Relaxed structures from a DFT study of one Cr atom on free-standing monolayer 1H-MoS2 with O in place of both S atoms of one column

They can include metastable forms and reference structures, such as a clean host or a free molecule. Learned potentials proposed many of the starting structures, and made any amorphous part.

A slab (CrMo27O2S52, net moment 2 μB), relaxed in r2SCAN+rVV10:
82
Lattice="14.2758 8.2421 0 -14.2758 8.2421 0 0 0 17" pbc="T T F"
S -4.764 2.75 6.303
S -1.58 2.693 6.313
S 1.564 2.68 6.305
S 4.749 2.743 6.303
S -9.541 5.508 6.303
S -6.355 5.5 6.305
S -3.176 5.477 6.305
S -0.003 5.47 6.302
S 3.164 5.473 6.303
S 6.347 5.499 6.302
S 9.536 5.508 6.302
S -7.954 8.248 6.302
S -4.762 8.245 6.302
S -1.589 8.237 6.301
S 1.581 8.238 6.3
S 4.754 8.243 6.302
S -11.169 8.258 6.306
S 7.944 8.253 6.305
S 11.153 8.263 6.313
S -6.344 10.995 6.301
S -3.158 11.007 6.303
S -0.002 10.999 6.303
S 3.155 11.005 6.302
S 6.335 10.995 6.305
S -1.539 13.789 6.304
S 1.54 13.785 6.306
O -14.262 8.234 6.738
Mo -1.484 0.856 7.839
Mo -3.186 3.643 7.86
Mo 0.01 3.63 7.856
Mo 3.157 3.634 7.86
Mo -6.352 3.667 7.86
Mo 6.342 3.664 7.855
Mo -11.134 6.427 7.861
Mo -7.948 6.419 7.857
Mo -4.761 6.41 7.857
Mo -1.588 6.398 7.857
Mo 1.579 6.399 7.854
Mo 4.753 6.405 7.854
Mo 7.941 6.417 7.857
Mo -12.785 9.099 7.863
Mo -9.546 9.159 7.859
Mo -6.355 9.162 7.855
Mo -3.171 9.164 7.854
Mo -0.003 9.159 7.855
Mo 3.163 9.164 7.855
Mo 6.344 9.159 7.857
Mo 9.527 9.179 7.86
Mo -4.753 11.916 7.854
Mo -1.569 11.932 7.86
Mo 1.571 11.929 7.859
Mo 4.742 11.915 7.857
Mo -3.139 14.659 7.856
Mo 0.003 14.763 7.863
O -14.269 8.237 9.106
S -1.561 2.703 9.44
S 1.572 2.684 9.415
S -4.772 2.754 9.422
S -9.537 5.505 9.412
S -6.355 5.505 9.411
S -3.173 5.484 9.411
S -0.001 5.476 9.408
S 3.164 5.479 9.407
S 6.345 5.498 9.407
S 9.533 5.504 9.408
S -7.95 8.249 9.411
S -4.762 8.247 9.408
S -1.589 8.239 9.407
S 1.581 8.237 9.408
S 4.752 8.241 9.408
S 7.939 8.247 9.412
S 11.154 8.242 9.44
S -11.166 8.255 9.414
S -9.521 10.985 9.413
S -6.343 10.995 9.408
S -3.164 11.003 9.407
S 0.001 10.994 9.412
S 3.156 11.001 9.411
S 6.33 10.993 9.411
S -1.539 13.78 9.415
S 1.543 13.783 9.414
Cr -1.074 0.62 10.7

A slab (CrMo27O2S52, net moment 4 μB), relaxed in r2SCAN+rVV10:
82
Lattice="14.2758 8.2421 0 -14.2758 8.2421 0 0 0 17" pbc="T T F"
S -4.758 2.747 6.349
S 4.756 2.747 6.35
S -9.541 5.509 6.344
S -6.353 5.503 6.345
S 6.35 5.503 6.345
S 9.539 5.51 6.344
S -4.761 8.246 6.344
S -1.586 8.236 6.347
S 1.583 8.236 6.347
S 4.758 8.245 6.344
S -7.953 8.253 6.345
S 7.951 8.254 6.345
S -6.339 10.999 6.343
S -3.159 11.006 6.344
S -0.001 10.996 6.345
S 3.157 11.005 6.344
S 6.336 10.998 6.343
S -1.537 13.785 6.349
S 1.535 13.784 6.349
S -1.571 2.693 6.377
S 1.568 2.691 6.376
S -3.173 5.479 6.351
S -0.001 5.466 6.358
S 3.17 5.478 6.352
S -11.169 8.262 6.356
S 11.167 8.263 6.357
O 0 16.475 6.798
Mo 0 3.64 7.924
Mo 3.179 3.648 7.909
Mo -6.353 3.669 7.898
Mo -3.184 3.65 7.909
Mo 6.35 3.669 7.899
Mo -7.946 6.422 7.896
Mo -4.762 6.413 7.898
Mo -1.586 6.401 7.905
Mo 1.583 6.401 7.905
Mo 4.759 6.412 7.899
Mo 7.944 6.421 7.897
Mo -12.785 9.092 7.909
Mo 12.786 9.092 7.909
Mo -9.539 9.164 7.905
Mo -6.352 9.164 7.896
Mo -3.17 9.166 7.896
Mo -0.001 9.16 7.899
Mo 3.168 9.165 7.896
Mo 6.35 9.163 7.896
Mo 9.536 9.166 7.905
Mo -4.748 11.918 7.895
Mo -1.572 11.928 7.9
Mo 1.571 11.928 7.9
Mo 4.745 11.917 7.895
Mo -3.14 14.664 7.901
Mo -0.001 14.748 7.912
Mo 3.139 14.665 7.901
O 0.001 16.442 9.145
S -9.537 5.505 9.449
S -6.356 5.505 9.449
S 6.353 5.504 9.449
S 9.535 5.506 9.45
S -4.761 8.249 9.448
S 4.759 8.249 9.448
S -6.335 10.997 9.449
S -3.163 11.003 9.449
S 3.161 11.003 9.449
S 6.333 10.997 9.449
S -1.586 2.707 9.488
S 1.583 2.704 9.49
S -3.18 5.493 9.455
S -0.001 5.488 9.463
S 3.177 5.492 9.455
S -7.945 8.249 9.452
S -1.588 8.244 9.451
S 1.585 8.244 9.451
S 7.943 8.25 9.452
S -11.156 8.251 9.455
S 11.155 8.252 9.454
S -9.504 10.99 9.458
S -0.001 10.993 9.453
S 9.501 10.991 9.458
S -1.546 13.773 9.456
S 1.544 13.772 9.455
Cr -0.006 1.228 10.657

A slab (CrMo27O2S52, net moment 4 μB), relaxed in r2SCAN+rVV10:
82
Lattice="14.2758 8.2421 0 -14.2758 8.2421 0 0 0 17" pbc="T T F"
S -1.564 2.692 6.33
S 1.562 2.692 6.33
S -4.754 2.754 6.303
S 4.752 2.754 6.303
S -9.544 5.517 6.301
S -6.355 5.507 6.3
S -3.172 5.48 6.306
S -0.001 5.471 6.315
S 3.169 5.48 6.306
S 6.353 5.507 6.3
S 9.542 5.517 6.301
S -1.587 8.237 6.301
S 1.585 8.237 6.301
S -11.181 8.273 6.319
S -7.959 8.258 6.305
S -4.763 8.251 6.299
S 4.761 8.252 6.299
S 7.957 8.258 6.305
S 11.179 8.273 6.319
S -6.342 11.002 6.299
S -3.159 11.009 6.297
S -0.001 11 6.298
S 3.157 11.009 6.297
S 6.34 11.002 6.299
S -1.547 13.788 6.3
S 1.545 13.788 6.3
O -0.001 16.48 6.75
Mo -0.001 14.759 7.849
Mo -1.484 0.867 7.883
Mo 1.482 0.867 7.883
Mo -3.174 3.646 7.859
Mo -0.001 3.644 7.885
Mo 3.172 3.646 7.859
Mo -6.349 3.674 7.855
Mo 6.347 3.674 7.855
Mo -11.137 6.434 7.861
Mo -7.949 6.422 7.855
Mo -4.763 6.417 7.854
Mo -1.585 6.403 7.862
Mo 1.583 6.403 7.862
Mo 4.76 6.417 7.854
Mo 7.947 6.422 7.855
Mo 11.134 6.434 7.861
Mo -9.549 9.177 7.863
Mo -6.355 9.168 7.853
Mo -3.171 9.169 7.852
Mo -0.001 9.162 7.853
Mo 3.169 9.169 7.852
Mo 6.353 9.168 7.853
Mo 9.547 9.176 7.863
Mo -4.747 11.921 7.851
Mo -1.572 11.932 7.853
Mo 1.57 11.933 7.853
Mo 4.745 11.921 7.851
O -0.001 16.478 9.117
S -4.768 2.757 9.419
S 4.766 2.757 9.419
S -9.538 5.51 9.409
S -6.355 5.509 9.407
S -3.176 5.491 9.412
S -0.001 5.496 9.426
S 3.174 5.491 9.412
S 6.353 5.509 9.407
S 9.536 5.51 9.409
S -1.589 8.247 9.408
S 1.587 8.247 9.408
S -11.163 8.252 9.427
S -7.951 8.256 9.409
S -4.762 8.253 9.405
S 4.76 8.253 9.406
S 7.948 8.256 9.409
S 11.161 8.252 9.427
S -6.338 11 9.406
S -3.161 11.007 9.406
S -0.001 11 9.407
S 3.159 11.007 9.406
S 6.335 11 9.406
S -1.539 13.781 9.407
S 1.537 13.781 9.407
S -1.574 2.707 9.466
S 1.572 2.707 9.466
Cr -0.001 1.213 10.703

A slab (CrMo27O2S52, net moment 2 μB), relaxed in r2SCAN+rVV10:
82
Lattice="14.2758 8.2421 0 -14.2758 8.2421 0 0 0 17" pbc="T T F"
S 1.607 2.989 6.803
S -10.885 8.14 6.806
S -1.579 2.674 7.017
S 4.807 2.775 6.996
S -6.333 5.488 7.021
S -3.163 5.474 7.021
S -0.013 5.514 7.015
S 3.199 5.545 7.004
S 6.358 5.518 7.018
S 9.512 5.492 7.023
S -7.875 8.24 7.006
S -4.735 8.23 7.024
S -1.582 8.244 7.025
S 7.926 8.248 7.026
S 11.08 8.232 7.007
S 1.587 8.258 7.019
S 4.76 8.27 7.024
S -6.319 10.99 7.019
S -3.17 10.983 7.026
S -0.007 10.993 7.021
S 3.159 11.01 7.021
S 6.348 10.994 7.026
S 9.516 10.983 7.022
S -1.607 13.723 7.007
S 4.768 13.718 7.018
S 1.526 13.782 7.018
O 13.986 8.075 7.248
Mo 1.365 0.789 7.448
Mo 0.007 3.656 8.54
Mo 3.226 3.696 8.533
Mo -11.107 6.421 8.543
Mo -9.463 9.189 8.534
Mo -3.16 3.631 8.569
Mo -6.339 3.663 8.582
Mo 6.368 3.677 8.565
Mo -7.922 6.41 8.57
Mo -4.745 6.397 8.58
Mo -1.584 6.408 8.576
Mo 1.59 6.42 8.567
Mo 4.766 6.438 8.574
Mo 7.935 6.419 8.583
Mo 11.094 6.406 8.578
Mo 12.69 9.056 8.553
Mo -6.318 9.152 8.575
Mo -3.163 9.154 8.585
Mo 0.002 9.164 8.58
Mo 3.167 9.178 8.579
Mo 6.346 9.17 8.585
Mo 9.513 9.154 8.581
Mo -4.75 11.905 8.583
Mo -1.593 11.905 8.58
Mo 1.564 11.934 8.569
Mo 4.757 11.91 8.578
Mo -0.089 14.704 8.553
Cr 1.347 0.778 9.493
O 14.074 8.127 9.779
S -4.749 2.744 10.134
S -1.556 2.672 10.092
S 4.775 2.758 10.092
S -9.533 5.504 10.113
S -6.342 5.496 10.134
S -3.158 5.465 10.131
S 0 5.478 10.11
S 3.187 5.503 10.114
S 6.348 5.504 10.131
S 9.516 5.495 10.141
S -4.744 8.229 10.138
S -1.577 8.236 10.138
S 1.588 8.245 10.132
S 7.931 8.247 10.142
S 11.11 8.24 10.138
S -7.917 8.253 10.116
S 4.754 8.262 10.138
S -6.335 10.989 10.132
S -3.168 10.988 10.142
S 0.001 11 10.133
S 3.153 11.017 10.131
S 6.344 11.001 10.14
S -1.585 13.744 10.138
S 1.534 13.801 10.093
S 1.608 2.855 10.195
S -11 8.208 10.197

A slab (CrMo27O2S52), relaxed in r2SCAN+rVV10:
82
Lattice="14.2758 8.2421 0 -14.2758 8.2421 0 0 0 17" pbc="T T F"
S 3.168 5.524 5.938
S -1.514 2.701 6.049
S 1.578 2.667 5.993
S -4.725 2.752 6.04
S -0.001 5.412 6.033
S -9.528 5.508 6.027
S -6.338 5.499 6.047
S 6.367 5.49 6.006
S -11.151 8.245 5.984
S -7.956 8.246 6.045
S -4.76 8.233 6.048
S -1.585 8.213 6.035
S 1.581 8.241 6.005
S 4.774 8.264 6.001
S 7.965 8.254 6.021
S 11.173 8.263 6.019
S -9.482 10.967 5.972
S -6.339 10.99 6.034
S -3.161 10.987 6.028
S 0 10.991 6.011
S 3.169 11.011 6.012
S 6.36 11.005 6.03
S -4.735 13.739 6.017
S -1.552 13.772 6.002
S 1.55 13.785 6.006
S -3.154 5.464 6.052
O 14.229 8.221 6.354
Mo 3.191 3.673 7.447
Mo 1.591 6.385 7.544
Mo 4.761 6.413 7.535
Mo -12.828 9.044 7.484
Mo -0.012 14.776 7.543
Mo -3.128 3.629 7.602
Mo 0.09 3.592 7.61
Mo -6.328 3.663 7.595
Mo 6.338 3.671 7.573
Mo -11.133 6.434 7.564
Mo -7.946 6.414 7.595
Mo -4.746 6.399 7.604
Mo -1.564 6.375 7.596
Mo 7.951 6.416 7.569
Mo 12.816 9.082 7.569
Mo -9.572 9.173 7.572
Mo -6.358 9.16 7.596
Mo -3.163 9.153 7.591
Mo 0.004 9.154 7.571
Mo 3.174 9.165 7.556
Mo 6.36 9.163 7.571
Mo 9.561 9.16 7.582
Mo -4.745 11.911 7.583
Mo -1.567 11.924 7.568
Mo 1.571 11.929 7.562
Mo 4.753 11.917 7.579
Mo -3.14 14.666 7.567
O 0.002 16.466 8.702
S -4.73 2.734 9.15
S -1.495 2.655 9.134
S 4.687 2.755 9.143
S 0.056 5.442 9.133
S 3.163 5.453 9.068
S 6.343 5.514 9.11
S 9.542 5.509 9.128
S -4.757 8.244 9.149
S -1.567 8.227 9.139
S 1.596 8.224 9.108
S 4.758 8.234 9.108
S 7.956 8.246 9.126
S -11.256 8.31 9.144
S -7.976 8.257 9.138
S 11.185 8.251 9.127
S -6.348 11.003 9.135
S -3.149 11.002 9.134
S 0.007 10.996 9.122
S 3.156 10.998 9.119
S 6.345 10.989 9.135
S -1.534 13.786 9.114
S 1.531 13.789 9.105
S 4.725 13.752 9.136
S -6.348 5.495 9.152
S -3.146 5.466 9.158
Cr 2.349 2.362 9.584
S 1.036 2.841 11.062

A slab (CrMo27O2S52), relaxed in r2SCAN+rVV10:
82
Lattice="14.2758 8.2421 0 -14.2758 8.2421 0 0 0 17" pbc="T T F"
S 3.175 5.708 6.85
S -7.745 8.137 6.848
S -1.578 2.658 6.95
S -6.279 5.452 6.937
S -3.126 5.457 6.944
S 6.339 5.512 6.946
S 9.498 5.485 6.943
S -4.679 8.213 6.939
S -1.553 8.236 6.94
S 11.084 8.217 6.926
S 1.582 8.321 6.938
S 4.773 8.327 6.94
S 7.926 8.252 6.941
S -6.333 10.978 6.945
S -3.167 10.982 6.94
S -0.011 11.02 6.939
S 3.162 11.05 6.945
S 6.355 11.022 6.94
S 9.538 10.966 6.939
S -1.618 13.734 6.926
S 1.513 13.79 6.949
S 1.551 2.622 6.985
S -9.52 5.524 6.952
S 0.025 5.479 6.953
S -11.224 8.278 6.985
S -9.541 10.974 7.016
O 14.044 8.109 7.283
Mo 1.145 0.662 8.499
Cr 3.151 1.821 8.5
Mo -6.31 3.645 8.5
Mo -3.151 3.615 8.5
Mo -0.023 3.631 8.5
Mo 6.376 3.682 8.5
Mo 3.177 4.093 8.502
Mo -7.845 6.376 8.499
Mo -4.701 6.378 8.499
Mo -1.552 6.4 8.5
Mo 7.92 6.422 8.5
Mo 11.077 6.396 8.5
Mo 1.599 6.503 8.5
Mo 4.763 6.508 8.501
Mo -9.146 8.947 8.498
Mo 12.67 9.03 8.5
Mo -6.26 9.114 8.499
Mo -3.128 9.148 8.499
Mo 9.516 9.144 8.5
Mo 0.001 9.198 8.5
Mo 3.172 9.225 8.5
Mo 6.357 9.203 8.5
Mo -4.755 11.891 8.499
Mo -1.6 11.912 8.499
Mo 1.555 11.949 8.499
Mo 4.766 11.941 8.5
Mo -0.121 14.701 8.499
Mo 3.133 14.652 8.499
O 14.044 8.109 9.716
S 1.554 2.626 10.014
S 4.735 2.732 9.984
S -9.519 5.525 10.046
S 0.023 5.479 10.047
S -11.228 8.278 10.015
S 1.513 13.79 10.049
S -1.578 2.658 10.05
S -6.279 5.453 10.061
S -3.126 5.457 10.055
S 6.34 5.512 10.054
S 9.498 5.484 10.056
S -7.746 8.138 10.15
S -4.679 8.213 10.059
S -1.554 8.236 10.059
S 11.084 8.217 10.073
S 1.582 8.321 10.062
S 4.773 8.328 10.061
S 7.926 8.252 10.059
S -6.333 10.977 10.053
S -3.167 10.982 10.058
S -0.011 11.021 10.06
S 6.355 11.022 10.059
S 9.538 10.966 10.061
S 3.162 11.05 10.055
S -1.618 13.734 10.073
S 3.175 5.71 10.153

A slab (CrMo27O2S52, net moment 2 μB), relaxed in r2SCAN+rVV10:
82
Lattice="14.2758 8.2421 0 -14.2758 8.2421 0 0 0 17" pbc="T T F"
S 1.728 2.966 6.878
S -9.47 5.519 6.907
S -6.309 5.502 6.942
S -3.116 5.451 6.947
S 9.447 5.475 6.934
S 6.349 5.56 6.938
S 3.229 5.672 6.913
S -4.731 8.204 6.939
S -1.565 8.231 6.941
S 11.058 8.207 6.936
S -11.042 8.336 6.936
S -7.873 8.26 6.933
S 1.598 8.309 6.94
S 7.926 8.279 6.937
S 4.775 8.35 6.937
S -3.211 10.926 6.936
S -6.333 10.987 6.939
S -0.008 11.007 6.946
S 6.37 11.04 6.943
S 3.16 11.072 6.946
S -1.771 13.61 6.867
S -1.491 2.611 6.969
S -4.711 2.755 6.95
S 4.83 2.831 6.954
S 0.039 5.503 6.962
S 1.487 13.842 6.991
O -0.355 16.193 7.289
Cr 2.163 1.544 8.5
Mo -3.089 3.614 8.5
Mo 0.101 3.646 8.5
Mo -6.308 3.683 8.5
Mo 6.389 3.724 8.5
Mo 3.271 3.906 8.5
Mo -10.978 6.423 8.5
Mo -7.9 6.428 8.5
Mo -4.715 6.382 8.5
Mo -1.555 6.406 8.5
Mo 7.912 6.447 8.5
Mo 1.627 6.489 8.5
Mo 4.79 6.532 8.5
Mo -13.06 8.092 8.5
Mo 12.648 8.997 8.5
Mo -6.302 9.149 8.5
Mo -3.166 9.117 8.5
Mo -9.399 9.214 8.5
Mo 0.003 9.181 8.5
Mo 3.178 9.242 8.5
Mo 6.363 9.222 8.5
Mo 9.512 9.16 8.5
Mo -1.656 11.848 8.5
Mo -4.775 11.884 8.5
Mo 1.556 11.959 8.5
Mo 4.776 11.959 8.5
Mo -0.377 14.491 8.5
Mo -3.263 14.596 8.5
O -0.355 16.193 9.711
S -1.491 2.611 10.031
S 4.83 2.831 10.047
S 0.039 5.503 10.038
S 1.487 13.842 10.009
S -4.711 2.755 10.05
S 1.728 2.966 10.122
S -9.471 5.519 10.093
S -6.309 5.502 10.058
S -3.116 5.451 10.053
S 9.447 5.475 10.066
S 6.349 5.56 10.062
S 3.229 5.672 10.087
S -4.731 8.204 10.061
S -1.565 8.231 10.059
S 11.058 8.207 10.064
S -11.042 8.336 10.064
S -7.873 8.26 10.067
S 1.598 8.309 10.06
S 7.926 8.279 10.063
S 4.775 8.35 10.063
S -3.211 10.926 10.064
S -6.333 10.987 10.061
S -0.008 11.007 10.054
S 6.37 11.04 10.057
S 3.16 11.072 10.054
S -1.771 13.61 10.133

A slab (CrMo27O2S52), relaxed in r2SCAN+rVV10:
82
Lattice="14.2758 8.2421 0 -14.2758 8.2421 0 0 0 17" pbc="T T F"
S -1.555 2.705 6.14
S 1.558 2.736 6.128
S -4.746 2.752 6.149
S 4.747 2.757 6.145
S -11.132 8.223 6.103
S -7.935 8.247 6.142
S 7.932 8.247 6.144
S 11.132 8.23 6.118
S -6.343 5.501 6.151
S -3.163 5.478 6.165
S -0.005 5.474 6.179
S 3.163 5.478 6.168
S 6.34 5.503 6.152
S 9.533 5.503 6.154
S -4.747 8.248 6.161
S -1.582 8.245 6.173
S 1.577 8.243 6.174
S 4.744 8.25 6.162
S -6.338 10.997 6.151
S -3.147 11.017 6.168
S -0.002 11.015 6.177
S 3.144 11.017 6.169
S 6.336 10.997 6.153
S 4.738 13.744 6.154
S -1.519 13.818 6.177
S 1.514 13.817 6.178
O -0.002 0.022 6.624
Mo 1.535 0.886 7.648
Mo -3.157 3.636 7.71
Mo -0.002 3.622 7.721
Mo 3.165 3.635 7.717
Mo -6.345 3.666 7.704
Mo 6.344 3.667 7.704
Mo -11.133 6.434 7.704
Mo -7.94 6.418 7.701
Mo -4.754 6.407 7.714
Mo -1.588 6.403 7.727
Mo 1.58 6.399 7.728
Mo 4.753 6.411 7.715
Mo 7.936 6.418 7.703
Mo 11.125 6.432 7.709
Mo 12.732 9.102 7.687
Mo -9.537 9.163 7.685
Mo -6.348 9.162 7.705
Mo -3.166 9.174 7.721
Mo -0.002 9.17 7.73
Mo 3.161 9.173 7.722
Mo 6.345 9.163 7.706
Mo 9.533 9.159 7.692
Mo -4.751 11.918 7.711
Mo 4.748 11.918 7.713
Mo -1.568 11.951 7.731
Mo 1.563 11.951 7.731
Mo -0.009 14.82 7.767
S -11.161 8.265 9.233
S -1.559 2.635 9.306
S 1.557 2.674 9.3
S -9.534 5.513 9.259
S -6.353 5.499 9.26
S -3.173 5.473 9.271
S -0.006 5.47 9.277
S 3.173 5.478 9.27
S 6.35 5.499 9.262
S 9.527 5.509 9.262
S -4.761 8.248 9.265
S -1.59 8.246 9.28
S 1.584 8.244 9.281
S -7.951 8.251 9.251
S 4.758 8.25 9.267
S 7.944 8.25 9.255
S 11.14 8.251 9.25
S -9.509 10.979 9.256
S -6.344 10.994 9.26
S -3.164 11.017 9.274
S -0.002 11.013 9.288
S 3.159 11.017 9.275
S 6.343 10.996 9.261
S 9.517 10.982 9.256
S -1.554 13.816 9.282
S 1.544 13.82 9.279
Cr 0.107 0.803 9.835
O -0.04 16.127 10.897

A slab (CrMo27O2S52, net moment 2 μB), relaxed in r2SCAN+rVV10:
82
Lattice="14.2758 8.2421 0 -14.2758 8.2421 0 0 0 17" pbc="T T F"
S 10.772 8.094 6.771
S -1.54 2.705 6.946
S -9.466 5.474 6.935
S -6.315 5.495 6.94
S -3.159 5.488 6.936
S 0.021 5.516 6.926
S 3.155 5.484 6.94
S 6.293 5.467 6.939
S -10.908 8.187 6.877
S -7.842 8.224 6.933
S 4.668 8.235 6.936
S 7.735 8.194 6.912
S -4.706 8.25 6.941
S -1.575 8.253 6.945
S 1.556 8.267 6.939
S -9.48 10.974 6.941
S -6.333 10.97 6.937
S -3.137 11.038 6.949
S -0.01 11.047 6.949
S 3.148 11.016 6.94
S 6.31 10.984 6.942
S 1.608 13.797 6.949
S 1.659 2.684 6.966
S 9.45 10.974 6.957
S -4.822 13.689 6.951
S -1.514 13.901 6.982
O -13.861 8.242 7.319
Cr -0.484 1.166 8.5
Mo -3.193 3.681 8.5
Mo 0.053 3.725 8.5
Mo 3.213 3.651 8.5
Mo -11.014 6.406 8.5
Mo -7.883 6.402 8.5
Mo -4.726 6.416 8.5
Mo -1.568 6.405 8.5
Mo 1.58 6.429 8.5
Mo 4.713 6.402 8.5
Mo 7.844 6.386 8.5
Mo 11.003 6.421 8.5
Mo -12.369 9.018 8.5
Mo -9.409 9.13 8.5
Mo -6.291 9.148 8.5
Mo 6.23 9.14 8.5
Mo 9.241 9.093 8.5
Mo -3.139 9.186 8.5
Mo -0.01 9.193 8.5
Mo 3.122 9.18 8.5
Mo 11.832 9.169 8.5
Mo -7.922 11.885 8.5
Mo -4.77 11.883 8.5
Mo 1.585 11.95 8.5
Mo 4.75 11.903 8.5
Mo 7.902 11.911 8.5
Mo -1.565 12.004 8.5
Mo 0.135 14.83 8.5
O -13.861 8.241 9.681
S 1.66 2.684 10.034
S 9.45 10.974 10.042
S -4.823 13.689 10.049
S -1.514 13.901 10.018
S -1.54 2.705 10.054
S -9.466 5.474 10.064
S -6.315 5.495 10.06
S -3.159 5.488 10.064
S 0.022 5.516 10.074
S 3.155 5.484 10.06
S 6.293 5.467 10.061
S -10.908 8.187 10.123
S -7.842 8.224 10.067
S 4.668 8.235 10.064
S 7.735 8.194 10.088
S -4.706 8.25 10.059
S -1.575 8.253 10.055
S 1.556 8.267 10.06
S -9.48 10.975 10.059
S -6.333 10.97 10.063
S -3.137 11.038 10.051
S -0.01 11.047 10.051
S 3.148 11.016 10.06
S 6.31 10.984 10.057
S 1.608 13.796 10.051
S 10.772 8.094 10.229

A slab (CrMo27O2S52, net moment 2 μB), relaxed in r2SCAN+rVV10:
82
Lattice="14.2758 8.2421 0 -14.2758 8.2421 0 0 0 17" pbc="T T F"
S -1.561 2.688 6.305
S 1.583 2.701 6.313
S -4.745 2.751 6.303
S 4.767 2.757 6.303
S -9.533 5.516 6.302
S -6.344 5.507 6.302
S -3.16 5.481 6.303
S 0.006 5.479 6.302
S 3.18 5.485 6.305
S 6.359 5.508 6.305
S 9.544 5.516 6.303
S -1.578 8.245 6.301
S 1.593 8.245 6.302
S -11.149 8.271 6.313
S -7.94 8.261 6.305
S -4.75 8.251 6.303
S 4.766 8.253 6.303
S 7.957 8.256 6.303
S 11.172 8.266 6.307
S -6.331 11.003 6.305
S -3.152 11.013 6.302
S 0.005 11.007 6.303
S 3.162 11.015 6.303
S 6.348 11.003 6.301
S -1.536 13.793 6.306
S 1.543 13.797 6.305
O 14.266 8.242 6.738
Mo 1.488 0.864 7.839
Mo -1.488 0.866 7.863
Mo -3.154 3.642 7.86
Mo -0.007 3.638 7.857
Mo -6.338 3.672 7.855
Mo 3.189 3.651 7.86
Mo 6.355 3.674 7.861
Mo -7.937 6.425 7.857
Mo -4.75 6.413 7.854
Mo -1.576 6.407 7.854
Mo 1.591 6.406 7.857
Mo 4.764 6.418 7.857
Mo 7.952 6.427 7.857
Mo 11.137 6.435 7.862
Mo -9.523 9.186 7.86
Mo -6.34 9.167 7.857
Mo -3.16 9.172 7.855
Mo 0.007 9.167 7.855
Mo 3.175 9.172 7.854
Mo 6.359 9.17 7.856
Mo 9.549 9.166 7.859
Mo -4.738 11.923 7.857
Mo -1.567 11.937 7.859
Mo 1.572 11.94 7.86
Mo 4.756 11.924 7.854
Mo 3.142 14.668 7.856
Mo 0.001 14.771 7.863
O -0.004 0.003 9.106
S -1.568 2.692 9.416
S 1.565 2.711 9.44
S -4.751 2.751 9.413
S 4.775 2.762 9.422
S -9.53 5.512 9.408
S -6.342 5.506 9.408
S -3.161 5.487 9.408
S 0.004 5.484 9.409
S 3.177 5.492 9.412
S 6.359 5.513 9.412
S 9.54 5.513 9.412
S -11.15 8.25 9.44
S -4.748 8.249 9.408
S -1.578 8.245 9.408
S 1.593 8.247 9.407
S -7.936 8.255 9.412
S 4.765 8.255 9.408
S 7.953 8.257 9.411
S 11.169 8.263 9.414
S -6.326 11.001 9.411
S -3.153 11.009 9.411
S 0.003 11.002 9.412
S 3.167 11.011 9.408
S 6.347 11.003 9.408
S -1.54 13.791 9.414
S 1.542 13.788 9.415
Cr 1.078 0.627 10.699

A slab (CrMo27O2S52, net moment 4 μB), relaxed in r2SCAN+rVV10:
82
Lattice="14.2758 8.2421 0 -14.2758 8.2421 0 0 0 17" pbc="T T F"
S -1.582 2.679 6.102
S 1.556 2.673 6.143
S 4.725 2.736 6.139
S -6.374 5.502 6.103
S -3.188 5.477 6.097
S -0.018 5.471 6.101
S 3.15 5.454 6.128
S 6.337 5.496 6.103
S 9.528 5.509 6.095
S -4.784 8.247 6.104
S -1.605 8.238 6.095
S 1.57 8.225 6.103
S 4.742 8.23 6.104
S 7.94 8.248 6.095
S -11.19 8.266 6.143
S -7.984 8.256 6.128
S 11.168 8.26 6.102
S -6.355 10.995 6.103
S -3.17 11.007 6.095
S -0.016 10.995 6.092
S 3.142 10.997 6.097
S 6.325 10.988 6.095
S 9.507 10.985 6.091
S 4.722 13.745 6.101
S -1.546 13.796 6.103
S 1.522 13.787 6.102
O -0.001 0.007 6.507
Mo -3.182 3.635 7.65
Mo 9.536 9.162 7.65
Mo 7.914 11.903 7.65
Mo 1.447 0.844 7.704
Mo -0.034 3.636 7.652
Mo 3.143 3.632 7.704
Mo 6.342 3.67 7.653
Mo -7.966 6.412 7.666
Mo -4.776 6.405 7.653
Mo -1.605 6.401 7.651
Mo 1.563 6.392 7.666
Mo 4.745 6.399 7.666
Mo 7.937 6.42 7.651
Mo 11.122 6.429 7.652
Mo 12.797 9.091 7.663
Mo -9.566 9.16 7.704
Mo -6.369 9.164 7.666
Mo -3.184 9.166 7.651
Mo -0.018 9.157 7.65
Mo 3.152 9.159 7.653
Mo 6.339 9.156 7.651
Mo -4.755 11.918 7.651
Mo -1.58 11.932 7.65
Mo 1.55 11.924 7.65
Mo 4.734 11.906 7.651
Mo 3.125 14.649 7.652
Mo -0.012 14.792 7.664
O 14.249 8.235 8.852
S -1.598 2.685 9.211
S -6.364 5.491 9.209
S -3.188 5.476 9.204
S -0.032 5.479 9.215
S 3.15 5.492 9.236
S 6.35 5.506 9.215
S 9.529 5.51 9.206
S -7.952 8.236 9.236
S -4.77 8.243 9.208
S -1.604 8.24 9.205
S 1.566 8.239 9.209
S 4.746 8.244 9.208
S 7.941 8.25 9.205
S 11.157 8.257 9.207
S -6.34 11.001 9.215
S -3.168 11.006 9.205
S -0.017 10.994 9.207
S 3.141 10.998 9.204
S 6.327 10.987 9.205
S 9.505 10.985 9.207
S 4.722 13.729 9.215
S -1.554 13.788 9.207
S 1.519 13.77 9.211
S 1.522 2.688 9.275
S 4.757 2.754 9.279
S -11.194 8.228 9.274
Cr 3.168 1.838 10.909
